Relaxed point defects in BiRhTe (P213)

Each is one defect in a periodic cell, named by the atoms that it adds and removes. Nearby atoms may have rearranged, and its site needn't be the most stable one. Unless it was free, the lattice is the bulk crystal's, which may come from another functional.

Bi in place of one Rh atom (Bi17Rh15Te16, charge +3, atomic moments summing to 0.8 μB), loosely relaxed in r2SCAN+rVV10:
48
Lattice="6.5373 -6.5373 -6.5373 6.5373 6.5373 -6.5373 6.5373 -6.5373 6.5373" pbc="T T T"
Rh 11.401 1.586 -11.397
Bi 9.043 -0.784 -9.009
Te 12.289 0.78 -9.018
Rh 14.633 -4.802 -8.179
Rh 11.492 -1.579 -8.141
Bi 17.121 -4.056 -7.313
Bi 10.577 -4.014 -7.308
Te 13.876 -2.432 -7.35
Te 7.556 4.004 -7.293
Bi 7.316 -5.76 -5.762
Bi 13.844 -5.764 -5.757
Te 10.591 -0.767 -5.751
Bi 7.306 0.775 -5.771
Te 17.085 -7.286 -5.516
Rh 8.193 -1.688 -4.977
Rh 11.392 -4.971 -4.892
Rh 11.39 1.624 -4.909
Rh 4.865 1.534 -4.81
Bi 12.424 -2.594 -4.377
Bi 12.293 -9.003 -4.054
Te 9.012 -4.068 -4.065
Te 15.557 -4.065 -4.069
Te 9.021 2.483 -4.07
Bi 5.771 -2.525 -4.035
Bi 5.809 4.005 -4.025
Bi 8.705 -0.648 -2.61
Bi 9.048 -7.318 -2.51
Te 12.271 -5.724 -2.471
Bi 2.526 -0.737 -2.513
Te 5.715 0.799 -2.431
Rh 14.691 -11.341 -1.661
Rh 8.107 -4.9 -1.689
Rh 14.675 -4.877 -1.696
Bi 11.37 -1.676 -1.675
Rh 11.486 -8.114 -1.6
Rh 4.952 -1.585 -1.605
Te 13.869 -8.991 -0.803
Bi 4.072 -4.039 -0.812
Te 7.332 -2.485 -0.797
Bi 10.479 -4.313 -0.654
Te 10.647 -7.376 0.823
Bi 7.308 -5.754 0.764
Te 4.084 -0.789 0.78
Rh 8.279 -8.192 1.578
Rh 1.716 -1.678 1.61
Rh 8.208 -1.705 1.591
Te 9.015 -4.063 2.483
Te 5.832 -5.548 3.965

Bi in place of one Rh atom (Bi17Rh15Te16, charge +5, atomic moments summing to 0.9 μB), loosely relaxed in r2SCAN+rVV10:
48
Lattice="6.5373 -6.5373 -6.5373 6.5373 6.5373 -6.5373 6.5373 -6.5373 6.5373" pbc="T T T"
Rh 11.396 1.568 -11.383
Bi 9.039 -0.789 -8.999
Te 12.293 0.773 -9.011
Rh 14.646 -4.797 -8.197
Rh 11.489 -1.586 -8.136
Bi 10.557 -4.02 -7.302
Bi 17.097 -4.038 -7.289
Te 13.879 -2.433 -7.349
Te 7.571 3.995 -7.298
Bi 7.316 -5.754 -5.774
Bi 13.841 -5.744 -5.766
Te 10.569 -0.769 -5.763
Bi 7.303 0.774 -5.773
Te 17.085 -7.294 -5.5
Rh 8.188 -1.696 -4.965
Rh 11.385 -4.97 -4.88
Rh 11.39 1.6 -4.896
Rh 4.87 1.548 -4.804
Bi 12.429 -2.588 -4.409
Bi 12.29 -8.988 -4.061
Te 9.013 -4.072 -4.066
Te 15.562 -4.06 -4.057
Te 9.023 2.485 -4.076
Bi 5.766 -2.536 -4.029
Bi 5.822 4.007 -4.007
Bi 8.687 -0.661 -2.609
Bi 9.057 -7.328 -2.533
Te 12.298 -5.731 -2.494
Bi 2.548 -0.742 -2.526
Te 5.721 0.809 -2.433
Rh 14.668 -11.348 -1.683
Rh 8.104 -4.881 -1.708
Rh 14.666 -4.871 -1.692
Rh 11.485 -8.106 -1.602
Bi 11.408 -1.663 -1.637
Rh 4.961 -1.583 -1.602
Te 13.862 -8.994 -0.792
Bi 4.088 -4.04 -0.794
Te 7.323 -2.491 -0.776
Bi 10.48 -4.363 -0.666
Te 10.645 -7.373 0.825
Bi 7.306 -5.744 0.752
Te 4.078 -0.786 0.766
Rh 8.283 -8.188 1.575
Rh 1.713 -1.679 1.588
Rh 8.206 -1.698 1.593
Te 9.028 -4.058 2.482
Te 5.809 -5.517 3.976

Te in place of one Rh atom (Bi16Rh15Te17, charge +1), relaxed in r2SCAN+rVV10:
48
Lattice="6.5373 -6.5373 -6.5373 6.5373 6.5373 -6.5373 6.5373 -6.5373 6.5373" pbc="T T T"
Rh 11.403 1.622 -11.371
Bi 9.043 -0.803 -8.987
Rh 14.649 -4.799 -8.175
Rh 11.503 -1.582 -8.124
Bi 10.579 -4.004 -7.303
Te 7.333 -2.471 -7.307
Te 13.905 -2.423 -7.349
Te 7.592 3.961 -7.254
Bi 7.305 -5.762 -5.756
Bi 7.326 0.766 -5.753
Te 10.615 -7.313 -5.748
Bi 13.848 -5.764 -5.745
Te 10.611 -0.757 -5.735
Te 17.046 -7.262 -5.487
Rh 11.398 -4.964 -4.89
Rh 8.208 -1.671 -4.948
Rh 11.393 1.659 -4.91
Rh 4.883 1.551 -4.811
Bi 12.406 -2.578 -4.319
Te 9.017 -4.062 -4.066
Te 15.559 -4.059 -4.055
Te 9.022 2.496 -4.06
Bi 12.28 -8.978 -4.04
Bi 5.782 -2.495 -4.019
Bi 5.788 4.031 -4.03
Bi 8.775 -0.654 -2.56
Bi 9.053 -7.277 -2.485
Te 5.765 -5.746 -2.471
Te 12.29 -5.71 -2.463
Bi 2.506 -0.753 -2.481
Te 5.717 0.819 -2.421
Rh 14.69 -11.356 -1.652
Rh 8.117 -4.87 -1.659
Rh 14.715 -4.907 -1.678
Te 11.409 -1.671 -1.678
Rh 11.496 -8.104 -1.582
Rh 4.964 -1.566 -1.601
Bi 10.59 -10.582 -0.759
Bi 4.082 -4.018 -0.817
Te 7.352 -2.458 -0.772
Bi 10.497 -4.283 -0.65
Te 10.647 -7.358 0.838
Bi 7.319 -5.747 0.776
Rh 8.272 -8.195 1.593
Rh 1.721 -1.663 1.636
Rh 8.183 -1.675 1.666
Te 9.014 -4.057 2.493
Te 5.826 -5.518 3.945

Te in place of one Rh atom (Bi16Rh15Te17, charge +3), loosely relaxed in r2SCAN+rVV10:
48
Lattice="6.5373 -6.5373 -6.5373 6.5373 6.5373 -6.5373 6.5373 -6.5373 6.5373" pbc="T T T"
Rh 11.405 1.6 -11.395
Bi 9.056 -0.782 -9.013
Te 12.285 0.781 -9.022
Rh 14.649 -4.808 -8.177
Rh 11.501 -1.587 -8.14
Bi 17.129 -4.057 -7.308
Bi 10.569 -4.015 -7.323
Te 7.344 -2.45 -7.335
Te 13.895 -2.436 -7.349
Te 7.574 3.995 -7.279
Bi 7.312 -5.768 -5.764
Bi 13.849 -5.762 -5.761
Bi 7.313 0.774 -5.763
Te 10.597 -0.78 -5.742
Te 17.061 -7.278 -5.518
Rh 8.193 -1.69 -4.962
Rh 11.387 -4.972 -4.906
Rh 11.394 1.626 -4.917
Rh 4.865 1.56 -4.822
Bi 12.406 -2.6 -4.356
Bi 12.276 -9.013 -4.054
Te 9.01 -4.07 -4.074
Te 15.561 -4.066 -4.065
Te 9.028 2.481 -4.07
Bi 5.764 -2.516 -4.034
Bi 5.794 4.023 -4.035
Bi 8.73 -0.655 -2.594
Bi 9.052 -7.312 -2.502
Te 12.279 -5.722 -2.487
Bi 2.515 -0.732 -2.496
Te 5.717 0.809 -2.444
Rh 14.674 -11.344 -1.659
Rh 8.102 -4.892 -1.691
Rh 14.675 -4.875 -1.693
Te 11.364 -1.723 -1.715
Rh 11.497 -8.106 -1.589
Rh 4.965 -1.575 -1.609
Bi 4.074 -4.025 -0.82
Te 7.335 -2.476 -0.792
Bi 10.481 -4.322 -0.671
Te 10.635 -7.363 0.826
Bi 7.32 -5.757 0.768
Te 4.082 -0.794 0.778
Rh 8.269 -8.193 1.598
Rh 1.714 -1.684 1.615
Rh 8.191 -1.711 1.597
Te 9.007 -4.059 2.492
Te 5.813 -5.561 3.954

Te in place of one Bi atom (Bi35Rh36Te37, charge +1), relaxed in r2SCAN+rVV10:
108
Lattice="0 -6.5373 -13.0747 -13.0747 0 6.5373 -6.5373 13.0747 0" pbc="T T T"
Rh -4.842 -1.669 -11.485
Rh -1.613 -4.95 -11.425
Te -4.027 -4.077 -10.631
Te -4.088 2.509 -10.627
Bi -7.329 4.039 -10.574
Te -7.324 -5.735 -9.002
Bi -10.577 -0.776 -9.032
Bi -4.044 -0.766 -9.039
Te -7.339 0.811 -9.002
Bi -10.582 5.75 -9.034
Te -7.334 7.344 -8.99
Rh -4.928 -4.866 -8.226
Rh -11.483 1.669 -8.213
Rh -4.946 1.688 -8.224
Rh -8.128 -1.589 -8.133
Rh -1.6 -1.588 -8.128
Rh -14.667 4.947 -8.128
Rh -8.134 4.946 -8.127
Bi -9.017 -4.04 -7.318
Bi -2.5 -4.04 -7.313
Te -12.277 -2.453 -7.331
Te -5.729 -2.465 -7.343
Bi -15.575 2.493 -7.321
Bi -9.041 2.493 -7.313
Te -12.275 4.067 -7.332
Te -5.742 4.072 -7.332
Bi -12.3 0.768 -5.751
Bi -5.765 0.772 -5.765
Bi -12.301 7.311 -5.76
Bi -5.763 7.31 -5.766
Te -12.266 -5.737 -5.727
Te -15.528 -0.79 -5.738
Te -8.993 -0.802 -5.733
Te -2.458 -0.8 -5.734
Te -15.516 5.739 -5.735
Te -8.996 5.733 -5.731
Rh -4.86 -1.671 -4.951
Rh -17.96 4.927 -4.955
Rh -11.397 -1.691 -4.94
Rh -14.758 1.612 -4.864
Rh -8.215 1.598 -4.86
Rh -11.4 4.865 -4.943
Rh -4.859 4.867 -4.949
Rh -14.768 8.139 -4.862
Rh -8.214 8.134 -4.868
Te -10.61 -4.073 -4.082
Te -10.608 2.467 -4.068
Te -4.076 2.467 -4.077
Te -10.608 9.004 -4.076
Bi -13.854 -2.479 -4.03
Bi -7.313 -2.491 -4.037
Bi -13.849 4.042 -4.03
Bi -7.315 4.039 -4.034
Bi -7.316 10.573 -4.04
Bi -10.584 -0.777 -2.49
Bi -4.054 -0.782 -2.501
Te -13.877 0.813 -2.464
Te -7.34 0.811 -2.461
Bi -17.114 5.758 -2.483
Bi -10.582 5.753 -2.492
Bi -4.048 5.761 -2.501
Te -13.873 7.343 -2.467
Te -7.338 7.344 -2.47
Rh -11.479 1.674 -1.67
Rh -4.946 1.67 -1.678
Rh -18.013 8.213 -1.701
Rh -11.48 8.204 -1.68
Rh -4.944 8.211 -1.679
Rh -8.134 -1.592 -1.59
Rh -14.668 4.943 -1.588
Rh -8.132 4.946 -1.589
Rh -8.145 11.472 -1.601
Te -12.276 -2.467 -0.796
Bi -15.578 2.492 -0.774
Bi -9.038 2.494 -0.765
Bi -2.501 2.491 -0.79
Te -12.274 4.067 -0.786
Te -5.734 4.071 -0.799
Bi -15.568 9.028 -0.778
Bi -9.041 9.02 -0.779
Te -12.277 10.603 -0.797
Te -5.751 10.606 -0.804
Te -8.991 -0.804 0.808
Bi -12.303 0.765 0.786
Bi -5.76 0.767 0.779
Te -15.529 5.737 0.806
Te -8.991 5.728 0.809
Bi -12.298 7.299 0.778
Bi -5.766 7.31 0.774
Te -8.993 12.264 0.792
Rh -11.397 -1.675 1.593
Rh -11.396 4.854 1.611
Rh -11.394 11.401 1.592
Rh -14.751 1.597 1.679
Rh -8.21 1.596 1.692
Rh -14.747 8.132 1.676
Rh -8.211 8.129 1.675
Te -10.616 2.446 2.506
Bi -13.857 4.038 2.506
Bi -7.3 4.038 2.501
Te -17.145 8.999 2.46
Te -10.609 9 2.463
Bi -13.848 10.576 2.502
Bi -17.122 12.28 4.042
Te -13.883 0.796 4.073
Te -13.875 7.344 4.07
Rh -11.489 1.645 4.926
Rh -14.673 4.948 4.946

Bi in place of one Te atom (Bi37Rh36Te35, charge -1), relaxed in r2SCAN+rVV10:
108
Lattice="0 -6.5373 -13.0747 -13.0747 0 6.5373 -6.5373 13.0747 0" pbc="T T T"
Rh -4.861 -1.668 -11.482
Rh -1.683 -4.941 -11.406
Te -4.071 -4.065 -10.616
Te -4.072 2.467 -10.603
Bi -7.314 4.043 -10.575
Te -7.333 -5.727 -9.002
Bi -10.589 -0.775 -9.033
Bi -4.043 -0.782 -9.034
Te -7.336 0.809 -9.001
Bi -10.576 5.76 -9.039
Te -7.326 7.347 -9.007
Rh -4.926 -4.866 -8.222
Rh -11.485 1.687 -8.22
Rh -4.94 1.667 -8.209
Rh -8.137 -1.594 -8.129
Rh -1.592 -1.595 -8.131
Rh -14.674 4.947 -8.13
Rh -8.131 4.944 -8.13
Bi -2.49 -4.054 -7.312
Bi -9.039 -4.05 -7.305
Te -12.27 -2.468 -7.328
Te -5.734 -2.472 -7.335
Bi -15.577 2.499 -7.311
Bi -9.04 2.493 -7.314
Te -12.273 4.08 -7.336
Te -5.731 4.07 -7.329
Bi -12.317 0.799 -5.768
Bi -5.76 0.765 -5.756
Bi -12.273 7.302 -5.776
Bi -12.287 -5.756 -5.746
Te -15.529 -0.796 -5.73
Te -8.996 -0.803 -5.733
Te -2.45 -0.805 -5.733
Te -15.531 5.745 -5.729
Te -8.98 5.736 -5.732
Bi -5.768 7.29 -5.731
Rh -11.41 -1.619 -4.961
Rh -11.378 4.872 -4.951
Rh -4.857 -1.674 -4.946
Rh -14.754 1.613 -4.862
Rh -8.208 1.595 -4.863
Rh -17.938 4.857 -4.945
Rh -4.859 4.858 -4.928
Rh -14.698 8.122 -4.878
Rh -8.204 8.13 -4.846
Bi -10.582 -4.042 -4.051
Te -10.605 2.468 -4.076
Te -4.066 2.458 -4.073
Te -10.604 9.003 -4.071
Bi -13.839 -2.498 -4.041
Bi -7.314 -2.503 -4.04
Bi -13.845 4.049 -4.041
Bi -7.313 4.034 -4.033
Bi -7.311 10.571 -4.036
Bi -10.587 -0.779 -2.506
Bi -4.049 -0.784 -2.5
Te -13.872 0.81 -2.469
Te -7.338 0.806 -2.466
Bi -17.124 5.769 -2.498
Bi -10.581 5.761 -2.502
Bi -4.045 5.758 -2.491
Te -13.877 7.348 -2.472
Te -7.335 7.345 -2.454
Rh -11.479 1.671 -1.678
Rh -4.941 1.668 -1.678
Rh -11.484 8.206 -1.675
Rh -4.942 8.21 -1.666
Rh -8.136 -1.594 -1.595
Rh -14.673 4.948 -1.594
Rh -8.133 4.945 -1.592
Rh -18.032 8.193 -1.625
Rh -8.137 11.478 -1.596
Te -12.27 -2.473 -0.799
Bi -15.572 2.493 -0.777
Bi -9.037 2.492 -0.78
Bi -2.497 2.489 -0.781
Te -12.275 4.072 -0.801
Te -5.736 4.069 -0.794
Bi -15.582 9.025 -0.777
Bi -9.043 9.029 -0.776
Te -12.277 10.608 -0.797
Te -5.739 10.608 -0.792
Te -8.993 -0.801 0.804
Bi -12.298 0.766 0.776
Bi -5.762 0.774 0.779
Te -15.531 5.734 0.81
Te -8.993 5.737 0.804
Bi -12.304 7.308 0.78
Bi -5.762 7.311 0.788
Te -8.991 12.275 0.8
Rh -11.396 -1.673 1.594
Rh -11.396 4.869 1.591
Rh -11.397 11.409 1.59
Rh -14.743 1.594 1.675
Rh -8.21 1.601 1.672
Rh -14.751 8.136 1.68
Rh -8.214 8.138 1.675
Te -10.608 2.469 2.454
Bi -13.849 4.039 2.504
Bi -7.315 4.042 2.501
Te -17.147 9.002 2.473
Te -10.609 9.01 2.455
Bi -13.852 10.58 2.501
Bi -17.123 12.294 4.042
Te -13.871 0.804 4.072
Te -13.876 7.348 4.076
Rh -11.484 1.669 4.848
Rh -14.67 4.944 4.947
